Relaxed crystal structures

Ta3Ir3ZnSb2 (Imm2), relaxed in HSE06:
{"group": "Imm2", "cell": {"a": 4.313, "b": 12.982, "c": 6.121}, "sites": [["Zn", "2a", 0, 0, 0], ["Sb", "4d", 0, 0.3306, -0.0048], ["Ta", "2a", 0, 0, 0.5014], ["Ta", "4d", 0, 0.3429, 0.4966], ["Ir", "2b", 0, 0.5, 0.7532], ["Ir", "4d", 0, 0.1664, 0.7437]]}

Ta3Ir3ZnSb2 (Imm2), relaxed in r2SCAN:
{"group": "Imm2", "cell": {"a": 4.321, "b": 13.02, "c": 6.138}, "sites": [["Zn", "2a", 0, 0, 0], ["Sb", "4d", 0, 0.3305, -0.0048], ["Ta", "2a", 0, 0, 0.5011], ["Ta", "4d", 0, 0.3432, 0.4968], ["Ir", "2b", 0, 0.5, 0.7521], ["Ir", "4d", 0, 0.1657, 0.7446]]}

Ta2Ir3ZnSb3 (Imm2), relaxed in HSE06:
{"group": "Imm2", "cell": {"a": 4.354, "b": 13.117, "c": 6.158}, "sites": [["Zn", "2a", 0, 0, 0], ["Ta", "4d", 0, 0.3322, -0.0165], ["Sb", "2a", 0, 0, 0.497], ["Sb", "4d", 0, 0.3421, 0.4816], ["Ir", "2b", 0, 0.5, 0.7577], ["Ir", "4d", 0, 0.175, 0.7228]]}

Hf3Pt3ZnSb2 (Imm2), relaxed in HSE06:
{"group": "Imm2", "cell": {"a": 4.434, "b": 13.368, "c": 6.283}, "sites": [["Zn", "2a", 0, 0, 0], ["Sb", "4d", 0, 0.3306, -0.0094], ["Hf", "2a", 0, 0, 0.5], ["Hf", "4d", 0, 0.3445, 0.4918], ["Pt", "2b", 0, 0.5, 0.7488], ["Pt", "4d", 0, 0.1662, 0.7405]]}

Ta3Rh3ZnSb2 (Imm2), relaxed in HSE06:
{"group": "Imm2", "cell": {"a": 4.282, "b": 12.881, "c": 6.078}, "sites": [["Zn", "2a", 0, 0, 0], ["Sb", "4d", 0, 0.3302, -0.005], ["Ta", "2a", 0, 0, 0.502], ["Ta", "4d", 0, 0.3436, 0.4962], ["Rh", "2b", 0, 0.5, 0.7545], ["Rh", "4d", 0, 0.1664, 0.7429]]}

Ta4Ir5Sb5 (I-4), no spin, relaxed in HSE06:
{"group": "I-4", "cell": {"a": 9.699, "c": 6.196}, "sites": [["Ta", "8g", 0.1985, 0.4026, -0.0039], ["Sb", "2b", 0, 0, 0.5], ["Sb", "8g", 0.218, 0.4106, 0.4931], ["Ir", "2c", 0, 0.5, 0.25], ["Ir", "8g", 0.2145, 0.8913, 0.2733]]}

KZnSb (P63/mmc), relaxed in HSE06:
{"group": "P6_3/mmc", "cell": {"a": 4.55, "c": 10.61}, "sites": [["K", "2a", 0, 0, 0], ["Zn", "2c", "1/3", "2/3", 0.25], ["Sb", "2d", "1/3", "2/3", 0.75]]}
